Relaxed structures from a DFT study of interstitial H in amorphous In-Ga-Zn oxide (In:Ga:Zn = 1:3:6)

They can include metastable forms and reference structures, such as a clean host or a free molecule. Learned potentials proposed many of the starting structures, and made any amorphous part.

A periodic cell (Ga21HIn7O84Zn42, charge -1), relaxed in r2SCAN:
155
Lattice="12.4726 0 0 0 12.4726 0 0 0 12.4726" pbc="T T T"
Zn 1.961 2.024 0.05
O 12.03 5.627 0.047
O 6.011 6.021 0.125
O 10.531 8.066 0.069
O 7.157 8.606 0.068
O 2.8 5.993 0.161
O 5.842 11.537 0.193
Ga 2.587 9.215 0.296
Zn 9.455 11.966 0.345
Ga 10.2 6.236 0.509
O 8.146 0.955 0.604
O 3.579 0.97 0.692
O 11.235 2.574 0.841
Zn 12.297 8.796 0.819
Ga 8.919 8.904 0.761
O 12.052 10.783 0.837
O 1.687 3.441 1.302
In 9.23 2.769 1.396
O 7.472 3.792 1.382
Zn 11.986 0.87 1.473
O 4.772 3.671 1.491
Zn 3.096 4.732 1.55
O 8.69 7.206 1.698
Zn 6.65 7.283 1.722
Zn 1.573 11.328 1.683
Zn 6.924 12.367 1.682
In 12.324 4.332 1.753
O 10.223 4.918 1.851
O 1.839 9.371 1.974
O 9.104 10.205 2.023
O 10.326 0.033 2.069
Ga 4.27 1.959 2.052
Ga 10.919 10.686 2.409
O 1.064 0.467 2.458
O 11.408 8.845 2.534
O 5.913 1.329 2.592
Ga 6.193 4.273 2.588
O 0.544 6.26 2.749
O 5.302 8.46 2.677
O 6.658 11.109 3.074
O 6.338 5.969 3.2
Zn 9.142 5.985 3.16
O 10.019 2.376 3.412
H 10.961 2.716 3.446
O 3.5 5.264 3.406
Ga 5.191 10.099 3.447
Ga 12.051 7.574 3.602
O 3.328 1.926 3.662
O 12.385 3.428 3.72
Zn 8.158 10.013 3.7
O 3.503 10.855 3.663
Zn 4.699 6.951 3.76
Zn 2.346 9.206 3.841
Zn 1.961 6.172 4.047
In 1.151 1.729 4.099
O 11.16 11.205 4.162
Ga 6.357 1.771 4.323
O 5.831 3.567 4.344
In 9.795 0.344 4.372
O 10.709 6.593 4.426
Zn 3.816 3.685 4.466
O 8.494 4.758 4.466
Zn 3.615 0.076 4.58
O 8.034 8.371 4.681
Zn 11.674 4.889 4.848
O 3.112 7.674 4.763
O 0.615 8.578 4.842
O 8.036 1.552 4.91
Zn 9.208 3.092 5.118
O 5.634 10.025 5.329
O 8.483 11.293 5.287
O 5.341 0.667 5.397
Zn 11.948 10.054 5.416
In 6.899 5.38 5.502
O 0.809 5.734 5.64
Zn 9.589 7.649 5.606
O 5.672 7.036 5.737
Zn 6.708 11.772 5.795
Ga 6.661 8.591 5.921
O 10.628 1.151 6.111
Zn 1.306 0.285 6.239
O 10.6 3.982 6.233
O 3.192 3.781 6.254
Zn 0.995 7.528 6.53
O 10.562 9.099 6.501
Zn 3.912 7.292 6.554
O 3.113 11.964 6.574
Zn 4.316 10.468 6.768
O 0.304 11.134 6.803
Ga 1.802 4.773 6.892
Zn 9.03 10.354 6.85
Zn 11.764 2.651 6.951
O 8.625 6.529 6.951
Zn 4.54 0.664 7.274
O 6.382 4.555 7.301
Zn 4.687 3.758 7.446
O 7.596 9.129 7.436
Zn 11.263 12.363 7.399
Zn 9.727 5.106 7.483
O 2.562 6.358 7.547
O 4.517 8.796 7.58
O 0.304 1.212 7.698
O 5.806 11.636 7.66
O 0.689 3.886 7.998
O 0.428 8.549 8.034
Ga 11.176 9.306 8.306
Zn 1.389 10.582 8.27
O 4.66 2.088 8.387
Ga 8.269 7.693 8.404
O 10.156 11.048 8.358
Zn 6.282 5.225 9.139
O 9.877 8.221 9.138
O 10.244 4.76 9.231
Zn 2.963 5.828 9.44
Ga 4.346 8.815 9.389
In 1.163 1.763 9.471
O 4.4 4.489 9.491
O 7.098 6.94 9.544
O 2.642 9.655 9.515
Ga 6.069 11.616 9.466
Zn 12.202 4.708 9.558
O 1.274 12.075 9.654
Zn 1.056 8.329 9.918
O 7.566 0.017 10.034
Ga 4.404 2.704 10.08
O 1.087 6.128 10.089
O 4.13 7.191 10.104
O 11.975 9.746 10.136
Zn 9.277 11.582 10.066
O 5.717 9.884 10.158
O 12.123 2.905 10.292
O 4.51 12.361 10.267
O 7.226 4.075 10.429
Zn 2.899 11.381 10.496
Ga 9.045 4.364 10.563
O 2.712 2.346 10.686
Zn 10.308 8.945 10.858
O 10.582 0.166 11.14
Zn 7.684 1.61 11.201
In 0.007 11.488 11.32
O 5.651 2.142 11.428
O 9.364 2.736 11.412
Zn 7.371 6.848 11.443
Ga 11.165 1.959 11.501
O 9.05 5.859 11.626
O 9.187 10.325 11.716
Ga 4.884 0.491 11.973
Ga 1.151 6.287 11.956
Zn 4.405 6.839 11.975
O 1.185 8.195 11.976
Ga 5.835 9.8 12.045
O 0.404 0.961 12.066
Zn 6.353 4.071 12.239
O 2.129 10.936 12.221
O 4.297 8.823 12.385

A periodic cell (Ga21HIn7O84Zn42, charge -1), relaxed in HSE06:
155
Lattice="12.4726 0 0 0 12.4726 0 0 0 12.4726" pbc="T T T"
Zn 1.96 2.031 0.043
O 12.037 5.641 0.064
O 6.012 6.03 0.12
O 10.522 8.065 0.072
O 7.16 8.618 0.054
O 2.801 5.997 0.166
O 5.836 11.541 0.177
Ga 2.579 9.224 0.302
Zn 9.468 11.966 0.35
Ga 10.2 6.236 0.507
O 8.154 0.952 0.603
O 3.585 0.983 0.686
O 11.216 2.578 0.834
Zn 12.287 8.8 0.819
Ga 8.915 8.905 0.76
O 12.043 10.786 0.835
O 1.667 3.46 1.276
In 9.222 2.755 1.394
O 7.472 3.776 1.387
Zn 11.974 0.879 1.476
O 4.769 3.665 1.498
Zn 3.09 4.727 1.55
O 8.684 7.208 1.69
Zn 6.652 7.276 1.722
Zn 1.553 11.338 1.67
Zn 6.909 12.364 1.672
In 12.315 4.335 1.752
O 10.225 4.924 1.846
O 1.845 9.39 1.978
O 9.114 10.196 2.021
O 10.326 0.026 2.08
Ga 4.276 1.956 2.053
Ga 10.919 10.684 2.416
O 1.044 0.467 2.472
O 11.422 8.85 2.542
O 5.914 1.327 2.59
Ga 6.189 4.266 2.583
O 5.311 8.454 2.682
O 0.538 6.257 2.763
O 6.662 11.098 3.064
O 6.331 5.955 3.199
Zn 9.151 5.986 3.157
O 10.024 2.372 3.398
H 10.958 2.717 3.432
O 3.494 5.256 3.407
Ga 5.206 10.088 3.453
Ga 12.055 7.577 3.607
O 3.326 1.919 3.654
O 12.382 3.42 3.703
Zn 8.171 10.027 3.705
O 3.529 10.842 3.682
Zn 4.695 6.944 3.752
Zn 2.352 9.21 3.84
In 1.145 1.728 4.1
Zn 1.963 6.171 4.051
O 11.149 11.2 4.167
Ga 6.372 1.768 4.313
O 5.835 3.556 4.334
In 9.808 0.345 4.387
O 10.713 6.597 4.423
Zn 3.818 3.676 4.463
O 8.486 4.774 4.476
Zn 3.634 0.077 4.574
O 8.053 8.377 4.677
Zn 11.684 4.89 4.84
O 3.114 7.672 4.755
O 0.615 8.578 4.847
O 8.05 1.551 4.889
Zn 9.209 3.101 5.094
O 5.659 10.017 5.33
O 8.494 11.3 5.295
O 5.366 0.669 5.388
Zn 11.951 10.058 5.426
In 6.882 5.369 5.492
O 0.81 5.735 5.642
Zn 9.594 7.641 5.614
O 5.684 7.035 5.74
Zn 6.717 11.768 5.797
Ga 6.682 8.581 5.906
O 10.638 1.143 6.114
O 10.602 3.976 6.217
Zn 1.315 0.291 6.268
O 3.195 3.798 6.25
Zn 3.915 7.306 6.545
Zn 0.988 7.528 6.535
O 10.564 9.098 6.505
O 3.134 11.991 6.547
Zn 4.336 10.485 6.755
O 0.307 11.135 6.815
Zn 11.77 2.646 6.944
Ga 1.802 4.777 6.889
Zn 9.029 10.341 6.853
O 8.646 6.528 6.964
Zn 4.568 0.672 7.259
O 6.376 4.556 7.284
O 7.596 9.111 7.43
Zn 11.269 12.361 7.41
Zn 4.681 3.756 7.456
Zn 9.736 5.089 7.477
O 2.563 6.358 7.54
O 4.462 8.816 7.583
O 0.306 1.216 7.722
O 5.816 11.639 7.664
O 0.677 3.899 7.981
O 0.409 8.543 8.045
Ga 11.161 9.301 8.309
Zn 1.336 10.561 8.313
O 4.672 2.084 8.388
Ga 8.273 7.686 8.405
O 10.155 11.044 8.36
Zn 6.293 5.213 9.129
O 9.869 8.23 9.147
O 10.245 4.759 9.232
Zn 2.97 5.841 9.435
Ga 4.325 8.821 9.389
In 1.148 1.744 9.494
O 4.397 4.483 9.485
O 7.11 6.928 9.541
O 2.623 9.649 9.536
Ga 6.059 11.616 9.47
Zn 12.207 4.701 9.552
O 1.256 12.073 9.674
Zn 1.043 8.318 9.932
O 7.56 0.011 10.028
Ga 4.401 2.701 10.072
O 1.091 6.13 10.103
O 4.132 7.201 10.107
O 11.978 9.757 10.139
Zn 9.275 11.586 10.068
O 5.695 9.889 10.156
O 12.13 2.901 10.3
O 4.501 12.354 10.269
O 7.234 4.077 10.43
Zn 2.887 11.377 10.499
Ga 9.05 4.362 10.56
O 2.709 2.333 10.668
Zn 10.314 8.956 10.865
O 10.587 0.169 11.139
Zn 7.684 1.603 11.196
In 12.47 11.494 11.33
O 5.645 2.14 11.417
O 9.363 2.731 11.396
Zn 7.379 6.849 11.441
Ga 11.157 1.962 11.501
O 9.056 5.85 11.628
O 9.193 10.33 11.716
Ga 4.879 0.497 11.964
Ga 1.156 6.287 11.966
Zn 4.399 6.853 11.981
O 1.185 8.193 11.993
Ga 5.829 9.801 12.041
O 0.397 0.962 12.073
Zn 6.369 4.085 12.238
O 2.12 10.938 12.224
O 4.29 8.837 12.396

A periodic cell (Ga21In7O84Zn42), relaxed in r2SCAN:
154
Lattice="12.4726 0 0 0 12.4726 0 0 0 12.4726" pbc="T T T"
Zn 1.986 2.008 0.029
O 12.013 5.603 0.036
O 10.542 8.085 0.03
O 2.801 5.873 0.117
O 6.008 6.012 0.078
O 5.836 11.513 0.205
Ga 2.568 9.244 0.284
Zn 9.46 11.988 0.26
O 8.122 0.946 0.526
Ga 10.153 6.272 0.492
O 3.64 1.001 0.739
Ga 8.908 8.937 0.692
Zn 12.303 8.779 0.849
O 12.082 10.766 0.847
O 11.274 2.636 0.884
O 7.517 3.806 1.325
In 9.232 2.681 1.46
O 1.676 3.35 1.459
O 4.82 3.69 1.502
Zn 11.92 0.891 1.594
Zn 3.139 4.719 1.555
O 8.666 7.252 1.637
Zn 6.638 7.308 1.665
Zn 1.517 11.349 1.688
Zn 6.999 12.329 1.664
In 12.205 4.429 1.812
O 10.18 5.013 1.874
Ga 4.477 1.963 2.037
O 1.811 9.373 1.962
O 9.063 10.211 1.977
O 10.29 12.471 1.972
Ga 10.877 10.694 2.384
Ga 6.281 4.324 2.549
O 11.353 8.86 2.534
O 6.083 1.358 2.635
O 5.3 8.459 2.636
O 0.941 0.354 2.749
O 0.564 6.36 2.691
O 6.677 11.133 3.091
O 6.335 6.014 3.153
Zn 9.106 6.104 3.153
In 1.417 2.25 3.269
O 9.946 2.275 3.362
O 3.476 5.248 3.401
Ga 5.225 10.089 3.402
O 3.437 1.914 3.643
Ga 12.065 7.632 3.601
O 3.542 10.857 3.552
Zn 4.708 6.955 3.744
Zn 8.2 10.032 3.692
O 0.123 3.681 3.812
Zn 2.376 9.209 3.803
Zn 1.938 6.171 4.03
O 11.088 11.222 4.145
O 5.897 3.612 4.311
Zn 3.775 0.062 4.426
In 9.796 0.431 4.38
Ga 6.503 1.842 4.374
O 10.724 6.642 4.415
Zn 3.943 3.744 4.493
O 8.492 4.866 4.461
O 8.048 8.37 4.646
O 3.12 7.67 4.732
O 0.629 8.649 4.836
Zn 9.295 3.188 4.923
Zn 11.647 4.977 4.905
O 8.075 1.643 5.179
O 5.644 10.026 5.306
O 8.496 11.317 5.27
O 5.404 0.732 5.369
Zn 11.904 10.092 5.385
In 6.901 5.351 5.568
Zn 9.566 7.621 5.611
O 0.805 5.817 5.659
Zn 6.727 11.794 5.745
O 5.68 7.029 5.752
Ga 6.676 8.584 5.871
O 10.72 1.12 6.123
O 3.095 3.719 6.168
O 10.616 3.995 6.219
O 3.229 12.029 6.31
Zn 3.9 7.306 6.538
Zn 0.974 7.583 6.51
O 10.535 9.091 6.465
Zn 4.349 10.501 6.741
Zn 1.508 12.424 6.74
Zn 11.784 2.622 6.838
Zn 9.002 10.359 6.832
Ga 1.78 4.786 6.858
O 8.611 6.487 6.964
O 0.228 10.99 6.962
Zn 4.64 0.777 7.201
O 6.247 4.44 7.28
O 7.577 9.111 7.413
Zn 11.239 12.334 7.39
O 0.453 1.241 7.544
Zn 4.509 3.74 7.485
Zn 9.761 5.09 7.501
O 2.634 6.286 7.555
O 4.366 8.847 7.582
O 5.779 11.704 7.643
O 0.722 3.861 8.002
O 0.351 8.399 8.091
Ga 11.132 9.26 8.25
O 10.131 11.027 8.345
O 4.016 2.047 8.373
Ga 8.249 7.682 8.398
Zn 1.105 10.446 8.605
Zn 6.331 5.132 9.107
O 9.855 8.222 9.142
O 10.295 4.742 9.24
In 1.315 1.917 9.299
Zn 2.997 5.784 9.445
Ga 4.272 8.818 9.395
O 4.447 4.439 9.498
O 7.083 6.873 9.501
Ga 6.06 11.619 9.455
Zn 12.226 4.67 9.585
O 2.576 9.629 9.642
O 1.289 12.192 9.671
Zn 1.054 8.18 9.94
O 7.56 0.035 10
Zn 9.286 11.62 10.035
Ga 4.359 2.67 10.101
O 1.114 6.08 10.11
O 4.117 7.182 10.098
O 12.05 9.82 10.077
O 5.665 9.895 10.128
O 12.234 2.855 10.311
O 4.513 12.392 10.268
O 7.296 3.971 10.387
Zn 2.895 11.419 10.495
Ga 9.104 4.346 10.577
O 2.673 2.452 10.765
Zn 10.377 8.991 10.828
O 10.637 0.193 11.105
Zn 7.718 1.666 11.141
O 5.64 2.137 11.396
O 9.444 2.729 11.418
Zn 7.357 6.862 11.398
In 0.028 11.549 11.362
Ga 11.241 1.978 11.544
O 9.034 5.868 11.591
O 9.212 10.338 11.661
Ga 4.917 0.478 11.982
Ga 1.144 6.256 11.983
Zn 4.382 6.823 11.967
O 1.186 8.161 11.995
Ga 5.8 9.79 12.017
Zn 6.41 4.085 12.19
O 2.147 10.986 12.243
O 0.411 0.937 12.284
O 4.271 8.806 12.375
O 7.147 8.616 12.466
